Relaxed crystal structures

MgHf2Ta2C2 (P63/mmc), relaxed in r2SCAN:
{"group": "P6_3/mmc", "cell": {"a": 3.187, "c": 25.311}, "sites": [["Mg", "2c", "1/3", "2/3", 0.25], ["Hf", "4f", "1/3", "2/3", 0.0532], ["Ta", "4e", 0, 0, 0.1508], ["C", "4f", "1/3", "2/3", 0.6064]]}

MgHf2Ta2C2 (P63/mmc), relaxed in r2SCAN:
{"group": "P6_3/mmc", "cell": {"a": 3.184, "c": 25.628}, "sites": [["Mg", "2c", "1/3", "2/3", 0.25], ["Ta", "4f", "1/3", "2/3", 0.0481], ["C", "4e", 0, 0, 0.0952], ["Hf", "4f", "1/3", "2/3", 0.6459]]}

MgHf2Ta2C2 (I4/mmm), relaxed in r2SCAN:
{"group": "I4/mmm", "cell": {"a": 3.293, "c": 220.755}, "sites": [["Mg", "2a", 0, 0, 0], ["Mg", "4e", 0, 0, 0.4903], ["Mg", "4e", 0, 0, 0.0193], ["Mg", "4e", 0, 0, 0.4711], ["Mg", "4e", 0, 0, 0.0384], ["Mg", "4e", 0, 0, 0.4527], ["Ta", "4e", 0, 0, 0.0558], ["Ta", "4e", 0, 0, 0.4374], ["Ta", "4e", 0, 0, 0.0701], ["Ta", "4e", 0, 0, 0.4222], ["Ta", "4e", 0, 0, 0.0852], ["Ta", "4e", 0, 0, 0.4072], ["Ta", "4e", 0, 0, 0.1003], ["Ta", "4e", 0, 0, 0.3922], ["Ta", "4e", 0, 0, 0.1154], ["Ta", "4e", 0, 0, 0.3771], ["Ta", "4e", 0, 0, 0.1299], ["Hf", "4e", 0, 0, 0.3599], ["Hf", "4e", 0, 0, 0.1504], ["Hf", "4e", 0, 0, 0.3392], ["Hf", "4e", 0, 0, 0.1713], ["Hf", "4e", 0, 0, 0.3183], ["Hf", "4e", 0, 0, 0.1922], ["Hf", "4e", 0, 0, 0.2973], ["Hf", "4e", 0, 0, 0.2132], ["Hf", "4e", 0, 0, 0.2763], ["Hf", "4e", 0, 0, 0.2342], ["Hf", "4e", 0, 0, 0.2553], ["C", "4e", 0, 0, 0.1396], ["C", "4e", 0, 0, 0.3498], ["C", "4e", 0, 0, 0.1607], ["C", "4e", 0, 0, 0.3287], ["C", "4e", 0, 0, 0.1818], ["C", "4e", 0, 0, 0.3077], ["C", "4e", 0, 0, 0.2028], ["C", "4e", 0, 0, 0.2867], ["C", "4e", 0, 0, 0.2238], ["C", "4e", 0, 0, 0.2657], ["C", "4e", 0, 0, 0.2448]]}

MgHf2Ta2C2 (R-3m), relaxed in r2SCAN:
{"group": "R-3m", "cell": {"a": 3.171, "c": 76.8}, "sites": [["Ta", "6c", 0, 0, 0.3491], ["C", "6c", 0, 0, 0.0312], ["Hf", "6c", 0, 0, 0.7162], ["C", "6c", 0, 0, 0.4011], ["Ta", "6c", 0, 0, 0.0834], ["Hf", "6c", 0, 0, 0.782], ["Mg", "6c", 0, 0, 0.1498]]}

HfTa2C2 (R-3m), no spin, relaxed in r2SCAN:
{"group": "R-3m", "cell": {"a": 3.174, "c": 22.796}, "sites": [["Hf", "3a", 0, 0, 0], ["Ta", "6c", 0, 0, 0.7803], ["C", "6c", 0, 0, 0.395]]}

MgHf2Ta2C2 (P3m1), relaxed in r2SCAN:
{"group": "P3m1", "cell": {"a": 3.177, "c": 139.632}, "sites": [["Hf", "1a", 0, 0, 0], ["C", "1c", "2/3", "1/3", 0.0094], ["Ta", "1b", "1/3", "2/3", 0.0181], ["Ta", "1a", 0, 0, 0.0356], ["C", "1c", "2/3", "1/3", 0.044], ["Hf", "1b", "1/3", "2/3", 0.0541], ["C", "1a", 0, 0, 0.0641], ["Ta", "1c", "2/3", "1/3", 0.0726], ["Ta", "1b", "1/3", "2/3", 0.0899], ["C", "1a", 0, 0, 0.0984], ["Hf", "1c", "2/3", "1/3", 0.1084], ["C", "1b", "1/3", "2/3", 0.1185], ["Ta", "1a", 0, 0, 0.127], ["Ta", "1c", "2/3", "1/3", 0.1443], ["C", "1b", "1/3", "2/3", 0.1528], ["Hf", "1a", 0, 0, 0.1629], ["C", "1c", "2/3", "1/3", 0.1729], ["Ta", "1b", "1/3", "2/3", 0.1814], ["Ta", "1a", 0, 0, 0.1987], ["C", "1c", "2/3", "1/3", 0.2072], ["Hf", "1b", "1/3", "2/3", 0.2173], ["C", "1a", 0, 0, 0.2273], ["Ta", "1c", "2/3", "1/3", 0.2358], ["Ta", "1b", "1/3", "2/3", 0.2531], ["C", "1a", 0, 0, 0.2616], ["Hf", "1c", "2/3", "1/3", 0.2717], ["C", "1b", "1/3", "2/3", 0.2817], ["Ta", "1a", 0, 0, 0.2902], ["Ta", "1c", "2/3", "1/3", 0.3075], ["C", "1b", "1/3", "2/3", 0.316], ["Hf", "1a", 0, 0, 0.3261], ["C", "1c", "2/3", "1/3", 0.3361], ["Ta", "1b", "1/3", "2/3", 0.3446], ["Ta", "1a", 0, 0, 0.3619], ["C", "1c", "2/3", "1/3", 0.3704], ["Hf", "1b", "1/3", "2/3", 0.3805], ["C", "1a", 0, 0, 0.3905], ["Ta", "1c", "2/3", "1/3", 0.399], ["Ta", "1b", "1/3", "2/3", 0.4163], ["C", "1a", 0, 0, 0.4248], ["Hf", "1c", "2/3", "1/3", 0.4349], ["C", "1b", "1/3", "2/3", 0.4449], ["Ta", "1a", 0, 0, 0.4534], ["Ta", "1c", "2/3", "1/3", 0.4707], ["C", "1b", "1/3", "2/3", 0.4792], ["Hf", "1a", 0, 0, 0.4893], ["C", "1c", "2/3", "1/3", 0.4993], ["Ta", "1b", "1/3", "2/3", 0.5078], ["Ta", "1a", 0, 0, 0.5251], ["C", "1c", "2/3", "1/3", 0.5336], ["Hf", "1b", "1/3", "2/3", 0.5437], ["C", "1a", 0, 0, 0.5537], ["Ta", "1c", "2/3", "1/3", 0.5621], ["Ta", "1b", "1/3", "2/3", 0.5796], ["C", "1a", 0, 0, 0.5882], ["Hf", "1c", "2/3", "1/3", 0.5979], ["Hf", "1b", "1/3", "2/3", 0.6167], ["Hf", "1c", "2/3", "1/3", 0.6348], ["Hf", "1b", "1/3", "2/3", 0.6529], ["Hf", "1c", "2/3", "1/3", 0.6711], ["Hf", "1b", "1/3", "2/3", 0.6893], ["Hf", "1c", "2/3", "1/3", 0.7074], ["Hf", "1b", "1/3", "2/3", 0.7256], ["Hf", "1c", "2/3", "1/3", 0.7436], ["Hf", "1b", "1/3", "2/3", 0.7621], ["Hf", "1c", "2/3", "1/3", 0.7796], ["Mg", "1b", "1/3", "2/3", 0.7983], ["Mg", "1c", "2/3", "1/3", 0.8166], ["Mg", "1b", "1/3", "2/3", 0.8349], ["Mg", "1c", "2/3", "1/3", 0.8531], ["Mg", "1b", "1/3", "2/3", 0.8715], ["Mg", "1a", 0, 0, 0.8899], ["Mg", "1b", "1/3", "2/3", 0.9081], ["Mg", "1a", 0, 0, 0.9264], ["Mg", "1b", "1/3", "2/3", 0.9447], ["Mg", "1a", 0, 0, 0.963], ["Mg", "1b", "1/3", "2/3", 0.9814]]}

MgHf2Ta2C2 (P-3m1), relaxed in r2SCAN:
{"group": "P-3m1", "cell": {"a": 3.178, "c": 140.878}, "sites": [["Ta", "2d", "1/3", "2/3", 0.0089], ["C", "2c", 0, 0, 0.0172], ["Hf", "2d", "2/3", "1/3", 0.0268], ["Hf", "2c", 0, 0, 0.0459], ["C", "2d", "2/3", "1/3", 0.0555], ["Ta", "2d", "1/3", "2/3", 0.0639], ["Ta", "2c", 0, 0, 0.0816], ["C", "2d", "2/3", "1/3", 0.0899], ["Hf", "2d", "1/3", "2/3", 0.0995], ["Hf", "2d", "2/3", "1/3", 0.1187], ["C", "2d", "1/3", "2/3", 0.1283], ["Ta", "2c", 0, 0, 0.1366], ["Ta", "2d", "2/3", "1/3", 0.1543], ["C", "2d", "1/3", "2/3", 0.1626], ["Hf", "2c", 0, 0, 0.1722], ["Hf", "2d", "1/3", "2/3", 0.1914], ["C", "2c", 0, 0, 0.201], ["Ta", "2d", "2/3", "1/3", 0.2093], ["Ta", "2d", "1/3", "2/3", 0.227], ["C", "2c", 0, 0, 0.2354], ["Hf", "2d", "2/3", "1/3", 0.2449], ["Hf", "2c", 0, 0, 0.2641], ["C", "2d", "2/3", "1/3", 0.2737], ["Ta", "2d", "1/3", "2/3", 0.282], ["Ta", "2c", 0, 0, 0.2998], ["C", "2d", "2/3", "1/3", 0.3081], ["Hf", "2d", "1/3", "2/3", 0.3177], ["Hf", "2d", "2/3", "1/3", 0.3368], ["C", "2d", "1/3", "2/3", 0.3464], ["Ta", "2c", 0, 0, 0.3548], ["Ta", "2d", "2/3", "1/3", 0.3724], ["C", "2d", "1/3", "2/3", 0.3809], ["Hf", "2c", 0, 0, 0.3902], ["Mg", "2d", "2/3", "1/3", 0.4087], ["Mg", "2c", 0, 0, 0.427], ["Mg", "2d", "2/3", "1/3", 0.4452], ["Mg", "2c", 0, 0, 0.4634], ["Mg", "2d", "2/3", "1/3", 0.4816], ["Mg", "1b", 0, 0, 0.5]]}

MgHf2Ta2C2 (Cm), relaxed in r2SCAN:
{"group": "Cm", "cell": {"a": 5.492, "b": 9.514, "c": 38.652, "beta": 90}, "sites": [["Hf", "2a", 0.3333, 0, 0], ["Hf", "4b", 0.3398, 0.3357, 0], ["C", "2a", 0.0045, 0, 0.0335], ["Hf", "2a", 0.6796, 0, 0.0698], ["Hf", "4b", 0.6668, 0.3376, 0.0699], ["C", "2a", 0.3364, 0, 0.1051], ["C", "4b", 0.3384, 0.334, 0.1051], ["Ta", "2a", 0.0045, 0, 0.1365], ["Ta", "4b", 0.0045, 0.3333, 0.1357], ["Ta", "2a", 0.6707, 0, 0.1993], ["Ta", "4b", 0.6711, 0.3332, 0.1992], ["C", "2a", 0.3376, 0, 0.2312], ["C", "4b", 0.3377, 0.3335, 0.2312], ["Ta", "2a", 0.0046, 0, 0.2631], ["Ta", "4b", 0.0042, 0.3333, 0.2631], ["Ta", "2a", 0.6709, 0, 0.3258], ["Ta", "4b", 0.6709, 0.3333, 0.3266], ["C", "2a", 0.3391, 0, 0.3573], ["C", "4b", 0.3369, 0.334, 0.3574], ["Hf", "2a", -0.0038, 0, 0.3922], ["Hf", "4b", 0.0085, 0.3375, 0.3922], ["C", "2a", 0.671, 0, 0.4282], ["Hf", "2a", 0.346, 0, 0.4644], ["Hf", "4b", 0.3338, 0.3374, 0.4643], ["C", "2a", 0.0033, 0, 0.4991], ["C", "4b", 0.005, 0.3341, 0.4991], ["Ta", "2a", 0.6712, 0, 0.5307], ["Ta", "4b", 0.671, 0.3333, 0.5299], ["Ta", "2a", 0.338, 0, 0.5934], ["Ta", "4b", 0.3381, 0.3333, 0.5941], ["C", "2a", 0.0057, 0, 0.6247], ["C", "4b", 0.0041, 0.334, 0.6246], ["Hf", "2a", 0.6626, 0, 0.6599], ["Hf", "4b", 0.6755, 0.3376, 0.6599], ["C", "2a", 0.3379, 0, 0.6963], ["Hf", "2a", 0.0088, 0, 0.7297], ["Hf", "4b", 0.0029, 0.3357, 0.7298], ["Mg", "2a", 0.6711, 0, 0.7973], ["Mg", "4b", 0.6714, 0.3338, 0.7972], ["Mg", "2a", 0.0057, 0, 0.8646], ["Mg", "4b", 0.0042, 0.3339, 0.8646], ["Mg", "2a", 0.6718, 0, 0.9323], ["Mg", "4b", 0.6709, 0.3339, 0.9324]]}

MgHf (P-3m1), no spin, relaxed in r2SCAN:
{"group": "P-3m1", "cell": {"a": 3.19, "c": 10.277}, "sites": [["Hf", "2d", "1/3", "2/3", 0.1168], ["Mg", "2d", "2/3", "1/3", 0.3734]]}

MgHf2Ta2C2 (P-3m1), relaxed in r2SCAN:
{"group": "P-3m1", "cell": {"a": 3.178, "c": 25.601}, "sites": [["Mg", "2d", "1/3", "2/3", 0.0511], ["Hf", "2d", "1/3", "2/3", 0.4473], ["Hf", "2d", "1/3", "2/3", 0.8467], ["Ta", "2d", "1/3", "2/3", 0.2515], ["Ta", "2d", "1/3", "2/3", 0.6523], ["C", "2c", 0, 0, 0.2042], ["C", "2c", 0, 0, 0.3942]]}
